Relaxed surfaces of CuLiP2N4 (I-4)

Miller indices refer to the conventional cell with roughly a = 4.5 Å, c = 7.4 Å. A slab's termination, or an adsorbate's site, needn't be the most stable one. Unless it was free, the lattice is the bulk crystal's, which may come from another functional.

A (101) slab (6 Cu, 6 Li, 24 N and 12 P atoms), relaxed in r2SCAN with the first 16 atoms held:
48
Lattice="4.9207 0 0 -0.8731 7.9552 0 0 0 24.8739" pbc="T T F"
Cu 2.897 1.03 10.912
Cu 0 5.007 10.912
N 2.335 2.975 11.395
N -0.562 6.953 11.395
Li 0.437 2.282 11.873
Li 2.46 6.259 11.873
N 2.444 0.004 12.666
N 4.468 3.982 12.666
P 2.897 3.533 12.833
P 0 7.511 12.833
N -0.015 0.852 13.309
N 2.008 4.83 13.309
P 3.333 0.808 13.794
P 0.437 4.785 13.794
N 2.777 2.347 13.962
N -0.12 6.324 13.962
Cu 4.638 0.21 7.373
Cu 1.742 4.187 7.372
N 4.337 2.018 7.504
N 1.44 5.994 7.504
Li 2.422 1.383 7.947
Li -0.474 5.361 7.946
N 1.56 2.942 8.843
N 3.583 6.92 8.842
P -0.061 2.486 8.918
P 1.962 6.464 8.917
N 4.025 3.831 9.468
N 1.128 7.808 9.468
P 2.459 3.787 9.956
P -0.438 7.764 9.956
N -0.123 1.343 10.174
N 1.901 5.32 10.173
Cu 2.868 6.021 14.73
Cu 0.883 2.048 14.789
N 3.21 0.011 15.223
N 0.286 3.997 15.213
Li 3.377 3.359 15.782
Li 0.511 7.193 15.825
N 2.379 5.051 16.439
N 0.433 0.89 16.5
P 3.742 0.501 16.717
P 0.815 4.594 16.697
P 1.363 2.041 17.091
N 2.92 1.842 17.154
N -0.08 5.824 17.151
N 0.73 3.328 17.703
P 3.279 5.82 17.653
N 2.728 7.331 17.794

A (110) slab (8 Cu, 8 Li, 32 N and 16 P atoms), relaxed in r2SCAN:
64
Lattice="6.3115 0 0 0 7.5511 0 0 0 26.7629" pbc="T T F"
Li 3.073 0.294 7.014
N 4.67 1.3 7.126
P 0.594 3.495 7.105
N 1.393 4.843 7.303
Cu 5.943 0.029 7.401
P 4.768 2.078 8.498
N 6.005 3.213 8.454
N 2.995 6.591 8.478
Li 4.689 5.493 8.63
P 1.7 5.714 8.647
N 3.451 2.922 8.895
N 0.279 6.599 8.897
N 5.031 1.047 9.878
Cu 3.181 0.239 10
N 1.803 4.704 10.008
P 0.002 0.057 10.18
P 3.146 3.766 10.199
Cu 0.03 3.818 10.259
N 1.338 0.937 10.515
N 4.457 4.729 10.53
N 6.019 6.671 11.523
N 2.91 2.827 11.561
P 1.578 1.902 11.806
Li 4.741 1.905 11.767
P 4.705 5.719 11.804
Li 1.584 5.752 11.765
N 0.254 2.876 12.05
N 3.396 6.667 12.073
N 4.993 4.776 13.138
N 1.819 0.99 13.165
P 3.155 0.05 13.385
Cu 6.308 0.021 13.388
P 0.001 3.825 13.378
Cu 3.159 3.797 13.375
N 4.474 1.001 13.625
N 1.337 4.765 13.598
N 6.071 2.891 14.69
N 2.902 6.652 14.713
P 4.762 1.944 14.959
Li 1.572 1.976 14.998
P 1.578 5.678 14.956
Li 4.726 5.681 14.995
N 3.448 2.896 15.24
N 0.246 6.602 15.202
N 5.01 0.953 16.232
N 1.818 4.712 16.248
Cu 3.126 0.042 16.504
P 3.153 3.832 16.583
P 0.01 7.541 16.564
N 1.353 0.929 16.755
Cu 6.286 4.014 16.763
N 4.436 4.823 16.885
N 2.876 2.823 17.866
N 6.017 6.697 17.868
Li 4.778 1.718 18.133
P 1.456 1.938 18.116
N 0.161 2.815 18.284
P 4.699 5.854 18.265
N 3.462 6.989 18.309
Cu 3.524 3.804 19.362
N 1.762 1.067 19.46
N 4.797 5.076 19.637
Li 0.083 4.07 19.749
P 2.561 7.27 19.658

A (101) slab (3 Cu, 3 Li, 12 N and 6 P atoms), relaxed in r2SCAN with the first 8 atoms held:
24
Lattice="4.4629 0 0 -2.2314 4.3857 0 0 0 24.8724" pbc="T T F"
N 1.119 0.061 10.912
P 0 3.25 11.079
N -0.753 1.871 11.555
P 0 0.49 12.039
N 1.112 3.681 12.208
Cu 2.231 2.115 13
N 0.753 0.732 13.482
Li 0 3.74 13.96
N 1.127 2.374 7.086
P 2.173 1.202 7.321
N -0.742 4.186 7.78
P 0.038 2.8 8.174
N 3.384 1.595 8.396
Cu 0.002 0.029 9.13
N 0.769 3.017 9.655
Li 2.226 1.641 10.143
N 3.328 2.176 14.698
P -0.009 1.006 14.931
N 1.477 4.01 15.439
N 1.129 1.429 16.037
P 2.301 2.628 15.971
Cu -0.13 4.103 16.653
N -1.414 2.806 17.347
Li 0.084 1.665 17.74

A (112) slab (5 Cu, 5 Li, 20 N and 10 P atoms), relaxed in r2SCAN with the first 8 atoms held:
40
Lattice="4.9207 0 0 0 6.3115 0 0 0 24.6287" pbc="T T F"
N 0.311 1.837 11.915
N 2.777 6.057 11.913
N 2.444 3.41 12.311
N 4.905 4.474 12.305
Cu 0.873 0 12.716
Li 3.333 1.578 12.716
P 0.873 3.156 12.716
P 3.333 4.734 12.716
Li 2.583 1.606 6.853
N 4.6 1.799 7.036
N 1.974 6.032 7.059
Cu 0.053 0.007 7.225
N 1.734 3.375 7.547
N 4.179 4.5 7.473
P 0.146 3.11 7.813
P 2.556 4.746 7.816
N 4.855 2.922 9.507
N 2.446 4.974 9.506
N 4.517 0.258 9.93
N 2.052 1.324 9.94
Cu 2.869 3.131 10.114
Li 0.464 4.764 10.182
P 2.96 0.013 10.276
P 0.468 1.574 10.276
N 0.724 2.908 14.34
N 3.199 4.98 14.352
N 0.397 0.259 14.713
N 2.862 1.33 14.721
P 1.283 1.587 15.146
P 3.749 0.001 15.151
Cu 3.734 3.157 15.186
Li 1.282 4.705 15.157
N 1.133 1.813 16.771
N 3.605 6.096 16.762
N 3.256 3.415 17.111
N 0.799 4.493 17.152
Cu 1.624 6.252 17.325
Li 4.178 1.592 17.526
P 1.685 3.145 17.713
P 4.127 4.763 17.708

A (123) slab (7 Cu, 7 Li, 28 N and 14 P atoms), relaxed in r2SCAN with the first 22 atoms held:
56
Lattice="4.9207 0 0 -2.0238 9.7719 0 0 0 25.0303" pbc="T T F"
Li 3.333 5.786 10.589
N -1.031 7.76 10.913
P 0.873 4.257 10.98
P 3.333 2.729 11.371
N -0.698 4.111 11.435
N 1.435 5.733 11.429
N 1.761 3.082 11.705
Cu 0.873 1.2 11.762
Li 1.31 9.443 12.153
N 3.89 1.645 12.477
P -1.151 7.915 12.544
P 1.31 6.386 12.935
N 2.199 7.769 12.999
N -0.588 9.391 12.993
Cu 3.77 4.857 13.326
N -0.262 6.739 13.269
Li 1.31 3.329 13.716
N 1.866 5.303 14.041
P 3.77 1.8 14.107
P 1.31 0.271 14.498
N 2.199 1.654 14.563
N -0.588 3.276 14.557
Cu 2.61 9.593 7.348
Li 0.384 8.34 7.488
N 2.971 0.51 7.734
P 2.926 6.692 7.74
P 0.489 5.138 8.129
N -1.396 8.187 8.311
N 1.353 6.597 8.372
N -1.113 5.504 8.582
Cu 2.968 3.758 8.811
Li 0.402 2.14 8.984
P 2.898 0.614 9.305
N 1.008 4.076 9.358
N 3.459 2.101 9.85
P -1.584 8.869 9.823
N 1.325 0.482 9.877
Cu 0.909 7.342 10.175
N 1.758 9.208 10.169
N 4.652 0.597 14.767
Cu 1.716 8.552 14.954
Li -0.674 6.962 15.446
N -0.24 8.934 15.583
P 1.709 5.375 15.71
P -0.672 3.879 16.126
N 0.161 5.28 16.081
N 2.349 6.852 16.146
N 2.621 4.21 16.388
Cu 1.789 2.533 17.018
N -0.126 2.842 17.207
P 1.934 7.993 17.191
P -0.378 9.241 17.256
N 2.094 0.905 17.741
N 2.995 8.997 17.739
N 0.52 8.02 17.857
Li 4.123 1.171 17.988

A (213) slab (7 Cu, 7 Li, 28 N and 14 P atoms), relaxed in r2SCAN with the first 22 atoms held:
56
Lattice="4.9207 0 0 2.0238 9.7719 0 0 0 25.0173" pbc="T T F"
Cu 2.897 8.572 10.519
Li 3.333 0.329 10.91
N 2.444 2.204 10.971
N 4.905 3.237 11.229
N 2.777 4.867 11.241
P 0.873 1.857 11.301
P 3.333 3.386 11.692
N 5.232 6.893 11.762
Cu 5.794 4.915 12.083
Li 3.333 6.443 12.474
N 2.444 8.319 12.535
N 0.753 1.21 12.805
N 4.905 9.351 12.793
P 5.794 7.972 12.865
N 3.208 3.236 13.326
P 3.333 9.501 13.256
Cu 3.77 1.257 13.647
Li 1.31 2.786 14.038
N 5.341 4.662 14.099
P 3.77 4.315 14.429
N 2.882 5.694 14.357
N 5.674 7.325 14.369
Li 2.556 8.599 6.588
N 4.352 8.036 7.121
Cu 3.789 6.35 7.628
N 6.46 9.554 7.872
N 1.998 0.815 8.108
P 4.901 9.15 8.13
N 4.795 2.435 8.167
Cu 2.844 2.662 8.317
N 2.601 4.589 8.424
P 0.391 0.974 8.552
Li 5.463 4.173 8.679
N 4.529 5.879 9.438
P 2.93 5.483 9.717
N 2.064 6.897 9.741
N 4.824 8.563 9.736
P 5.412 7.088 10.122
N 0.338 0.726 10.24
P 1.307 5.841 14.834
N 3.189 9.337 14.874
Cu 3.758 7.364 15.275
N 3.289 1.028 15.595
Li 6.297 8.943 15.711
N 3.644 3.689 15.933
P 1.735 0.669 16.003
N 0.833 2.029 15.965
Cu 1.69 3.69 16.536
N 6.079 5.613 16.457
P 4.14 2.176 16.553
Li 4.26 5.1 17.221
N 3.309 6.897 17.392
P 4.234 8.207 17.374
N 3.614 9.656 17.412
N 5.79 8.051 17.521
P 1.656 6.582 17.775

A (211) slab (12 Cu, 12 Li, 48 N and 24 P atoms), relaxed in r2SCAN with the first 34 atoms held:
96
Lattice="8.003 0 0 1.4151 9.7392 0 0 0 25.7176" pbc="T T F"
P 3.733 3.548 10.929
P 4.441 8.417 10.929
N 3.519 0.194 11.324
N 4.227 5.063 11.324
Li 0.976 4.389 11.412
Li 1.684 9.259 11.412
Cu 5.514 0.362 11.894
Cu 6.222 5.231 11.894
N 1.166 1.307 11.969
N 6.617 2.125 11.981
N 1.874 6.177 11.969
N 7.325 6.994 11.981
N 3.459 2.69 12.302
N 4.166 7.559 12.302
P 2.757 1.203 12.376
P 3.465 6.073 12.376
P 8.003 2.045 12.859
P 8.711 6.915 12.859
Li 5.246 2.887 13.341
N 8.497 3.561 13.254
Li 5.953 7.756 13.341
N 9.204 8.43 13.254
Cu 2.489 3.729 13.824
Cu 3.196 8.598 13.824
N 2.884 0.622 13.91
N 6.144 4.674 13.898
N 3.592 5.492 13.91
N 6.851 9.544 13.898
N 7.729 1.187 14.232
N 8.436 6.057 14.232
P 7.735 4.57 14.306
P 8.442 9.44 14.306
P 4.27 0.542 14.788
P 4.977 5.412 14.788
Li 1.69 2.167 7.099
P 3.493 6.581 7.191
N 3.133 3.466 7.414
Cu 4.797 4.251 7.367
N 3.665 8.165 7.49
Li 7.967 7.754 7.625
Cu 5.241 9.205 7.86
N 5.434 0.238 7.993
N 0.7 4.331 8.107
N 6.139 5.16 8.099
N 9.292 9.146 8.179
N 2.222 0.788 8.443
Li 4.073 1.876 8.468
P 2.263 4.3 8.456
N 2.788 5.924 8.517
P 2.843 9.14 8.574
P 7.477 5.011 8.912
P 6.684 0.205 8.966
N 7.274 1.679 9.436
N 7.941 6.582 9.378
Li 4.852 5.898 9.48
Cu 1.26 1.89 9.812
N 2.369 3.65 10.028
Cu 1.85 6.837 9.978
N 4.908 2.828 10.077
N 5.581 7.665 10.063
N 3.021 8.466 10.106
P 6.481 2.717 10.42
N 7.222 4.193 10.383
P 7.161 7.587 10.432
N 7.866 9.074 10.416
N 4.777 2.066 15.157
Li 2.215 6.304 15.219
N 5.457 6.935 15.197
Li 1.509 1.339 15.297
Cu 6.742 2.208 15.737
N 2.408 3.15 15.789
N 7.882 3.976 15.824
N 3.064 8.138 15.75
N 8.536 8.864 15.816
Cu 7.384 7.12 15.983
N 5.375 9.442 16.134
P 3.984 3.056 16.211
N 4.703 4.537 16.181
P 4.649 7.97 16.281
P 1.899 8.805 16.744
P 1.254 3.856 16.75
N 1.843 5.376 17.115
N 0.998 0.561 17.186
Li 6.561 4.506 17.329
Cu 3.733 5.847 17.482
Cu 2.952 0.753 17.57
N 6.642 1.902 17.663
N 4.061 2.446 17.739
P 8.81 6.528 17.664
N 4.653 7.451 17.773
N 7.345 6.175 17.974
N 1.549 7.883 18.021
N 0.921 3.076 18.079
P 0.235 1.62 18.303
P 5.287 1.732 18.535
Li 6.197 7.434 18.803

A (102) slab (8 Cu, 8 Li, 32 N and 16 P atoms), relaxed in r2SCAN with the first 30 atoms held:
64
Lattice="4.4629 0 0 0 11.6914 0 0 0 24.6977" pbc="T T F"
N 3.71 0.979 10.182
P 0 2.439 10.186
Li 0 5.361 10.186
N 2.984 6.819 10.187
Cu 0 8.284 10.186
P 0 11.207 10.186
N 3.351 3.624 10.422
N 1.112 2.475 11.394
Cu 2.231 0.735 11.627
P 2.231 3.658 11.627
N 1.479 5.121 11.624
P 2.231 6.581 11.627
Li 2.231 9.503 11.627
N 0.753 10.961 11.628
N 1.119 7.766 11.863
N 3.344 6.617 12.835
Li 0 1.954 13.068
N 2.984 3.412 13.07
Cu 0 4.877 13.068
P 0 7.8 13.068
N 3.71 9.263 13.065
P 0 10.723 13.068
N 3.351 0.216 13.304
N 1.112 10.759 14.276
P 2.231 0.251 14.51
N 1.479 1.714 14.506
P 2.231 3.173 14.51
Li 2.231 6.096 14.51
N 0.753 7.554 14.511
Cu 2.231 9.019 14.51
N 3.815 1.662 6.685
N 3.716 4.427 7.222
P 0.041 5.907 7.224
Li 4.345 8.726 7.168
Cu 4.167 11.64 7.311
N 3.054 10.17 7.36
P 4.122 2.914 7.522
N 3.381 7.042 7.572
Li 2.088 1.164 8.308
N 1.145 5.841 8.548
Cu 2.267 4.092 8.551
P 2.243 7.057 8.711
N 1.455 8.514 8.749
P 2.269 9.969 8.7
N 0.759 2.755 8.767
N 1.087 11.159 8.942
N 3.306 10.032 10.042
N 1.097 4.354 14.68
N 3.348 3.194 15.708
N 3.672 5.834 15.947
P 0.027 4.37 15.995
P 4.445 7.291 15.966
Li 4.372 10.167 16.007
N 2.974 11.648 15.961
N 3.323 8.472 16.122
Cu 4.363 1.665 16.41
N 1.113 7.305 17.135
Cu 2.037 5.539 17.183
P 1.859 11.428 17.176
N 0.759 4.14 17.377
N 1.5 9.925 17.445
P 2.28 8.447 17.491
N 1.068 0.917 17.75
Li 1.88 2.689 17.909
